Relaxed structures from a DFT study of Si on B's site next to a vacancy of N in BN (F-43m)

They can include metastable forms, forms that only their symmetry keeps from distorting, and reference structures, such as a clean host or a free molecule. Many lattices were held, and may come from another functional. Learned potentials proposed many of the starting structures, and made any amorphous part.

A supercell with the defect (107 B, 107 N and 1 Si atoms, charge +2), relaxed in r2SCAN:
215
Lattice="0 10.8294 0 -10.8294 0 0 0 0 10.8294" pbc="T T T"
B -5.41 1.805 -0.001
B -1.823 1.803 0.002
B -3.614 3.612 0
B -9.024 5.42 -0.001
B -5.413 5.417 0
B -7.218 7.216 0
B -9.026 9.006 0.002
Si -9.178 1.652 0.153
N -6.313 0.9 0.905
N -2.707 0.904 0.9
N -4.512 2.707 0.904
N -0.902 2.708 0.904
N -9.93 4.516 0.905
N -6.316 4.514 0.905
N -2.71 4.515 0.904
N -8.122 6.317 0.904
N -4.511 6.319 0.903
N -0.903 6.321 0.902
N -9.925 8.122 0.9
N -6.314 8.119 0.904
N -2.703 8.126 0.9
N -8.121 9.927 0.904
N -4.509 9.926 0.902
N -0.882 9.947 0.893
N -8.093 2.736 0.972
B -1.81 0.01 1.795
B -7.179 1.811 1.833
B -3.615 1.808 1.807
B -9.018 3.65 1.833
B -5.409 3.614 1.808
B -1.832 3.637 1.824
B -7.215 5.42 1.808
B -3.613 5.421 1.809
B -0.003 5.425 1.808
B -9.022 7.214 1.807
B -5.408 7.217 1.809
B -1.803 7.223 1.804
B -10.82 9.019 1.795
B -7.192 8.998 1.824
B -3.606 9.026 1.804
B -5.404 10.826 1.808
B -0.111 1.932 1.916
B -8.897 10.718 1.917
N -8.121 0.901 2.707
N -4.509 0.902 2.708
N -0.882 0.912 2.687
N -9.928 2.708 2.707
N -6.305 2.707 2.721
N -2.71 2.712 2.71
N -8.123 4.524 2.721
N -4.512 4.515 2.71
N -0.907 4.518 2.711
N -9.927 6.32 2.708
N -6.314 6.317 2.71
N -2.706 6.323 2.707
N -8.117 8.119 2.71
N -4.507 8.124 2.707
N -0.895 8.133 2.699
N -9.918 9.947 2.687
N -6.311 9.923 2.712
N -2.696 9.935 2.699
B -10.82 0.009 3.615
B -3.606 0.001 3.608
B -9.026 1.803 3.628
B -5.405 1.806 3.618
B -1.823 1.824 3.628
B -7.215 3.614 3.619
B -3.616 3.617 3.617
B -0.019 3.637 3.636
B -9.023 5.424 3.618
B -5.413 5.416 3.614
B -1.811 5.426 3.615
B -7.212 7.213 3.617
B -3.607 7.222 3.611
B 0.001 7.223 3.608
B -9.005 9.006 3.628
B -5.404 9.019 3.615
B -1.801 9.029 3.606
B -7.192 10.81 3.637
N -9.925 0.904 4.512
N -6.314 0.901 4.515
N -2.703 0.905 4.508
N -8.124 2.705 4.51
N -4.511 2.708 4.516
N -0.905 2.712 4.515
N -9.929 4.515 4.515
N -6.317 4.512 4.516
N -2.709 4.516 4.514
N -8.122 6.318 4.516
N -4.511 6.318 4.513
N -0.902 6.323 4.51
N -9.924 8.126 4.508
N -6.314 8.12 4.514
N -2.703 8.126 4.508
N -8.117 9.924 4.515
N -4.507 9.927 4.51
N -0.895 9.935 4.501
B -1.803 0.001 5.411
B -7.218 1.804 5.418
B -3.612 1.808 5.417
B -0.002 1.808 5.42
B -9.025 3.612 5.418
B -5.415 3.611 5.418
B -1.812 3.617 5.421
B -7.218 5.414 5.418
B -3.612 5.417 5.417
B -0.004 5.421 5.417
B -9.021 7.218 5.417
B -5.412 7.217 5.417
B -1.806 7.222 5.412
B -7.212 9.017 5.421
B -3.607 9.023 5.412
B 0.001 9.026 5.411
B -9.022 10.828 5.42
B -5.408 10.825 5.418
N -8.122 0.901 6.317
N -4.511 0.902 6.316
N -0.903 0.902 6.314
N -9.928 2.707 6.317
N -6.319 2.705 6.319
N -2.711 2.708 6.316
N -8.124 4.51 6.319
N -4.514 4.512 6.319
N -0.905 4.515 6.316
N -9.928 6.318 6.316
N -6.317 6.315 6.319
N -2.708 6.318 6.316
N -8.122 8.118 6.316
N -4.511 8.121 6.316
N -0.902 8.124 6.312
N -9.927 9.926 6.314
N -6.314 9.925 6.317
N -2.706 9.927 6.312
B -9.024 1.805 7.215
B -5.413 1.804 7.217
B -1.813 1.806 7.21
B -7.218 3.611 7.219
B -3.614 3.611 7.22
B -0.003 3.614 7.214
B -9.025 5.417 7.217
B -5.415 5.414 7.22
B -1.809 5.416 7.218
B -7.218 7.216 7.22
B -3.612 7.217 7.217
B -0.004 7.217 7.213
B -9.023 9.016 7.21
B -5.413 9.02 7.218
B -1.811 9.019 7.208
B -7.215 10.826 7.214
B -3.613 10.825 7.213
B -0.003 10.826 7.209
N -9.93 0.9 8.118
N -6.316 0.899 8.121
N -2.71 0.901 8.119
N -8.128 2.702 8.128
N -4.514 2.705 8.124
N -0.916 2.707 8.11
N -9.93 4.514 8.12
N -6.32 4.51 8.124
N -2.711 4.512 8.122
N -8.124 6.316 8.124
N -4.514 6.315 8.122
N -0.905 6.318 8.119
N -9.929 8.119 8.119
N -6.317 8.119 8.122
N -2.709 8.12 8.118
N -8.123 9.913 8.11
N -4.512 9.925 8.119
N -0.907 9.923 8.116
B -7.208 1.807 9.013
B -3.614 1.804 9.023
B -0.028 1.811 8.984
B -9.022 3.621 9.013
B -5.415 3.611 9.023
B -1.814 3.614 9.02
B -7.218 5.415 9.023
B -3.614 5.414 9.023
B -0.003 5.42 9.02
B -9.025 7.216 9.023
B -5.415 7.216 9.023
B -1.813 7.213 9.017
B -7.215 9.015 9.02
B -3.616 9.017 9.017
B -0.019 8.998 8.997
B -9.019 10.801 8.984
B -5.409 10.826 9.02
B -1.832 10.81 8.997
N -8.094 0.832 9.898
N -4.512 0.901 9.927
N -0.902 0.901 9.926
N -9.997 2.736 9.898
N -6.324 2.702 9.932
N -2.705 2.705 9.929
N -8.128 4.506 9.932
N -4.514 4.51 9.929
N -0.916 4.524 9.927
N -9.928 6.317 9.927
N -6.319 6.316 9.929
N -2.711 6.318 9.926
N -8.125 8.124 9.929
N -4.511 8.118 9.926
N -0.906 8.119 9.922
N -9.928 9.927 9.926
N -6.305 9.913 9.928
N -2.71 9.924 9.922
B -0.112 10.718 10.702
B -7.208 3.621 10.827
B -0.028 3.65 10.823
B -1.813 5.424 10.828
B -3.612 7.218 10.826
B -0.002 7.214 10.826
B -5.405 9.016 10.828
B -1.823 9.006 10.81
B -7.179 10.801 10.823
B -3.615 10.828 10.826
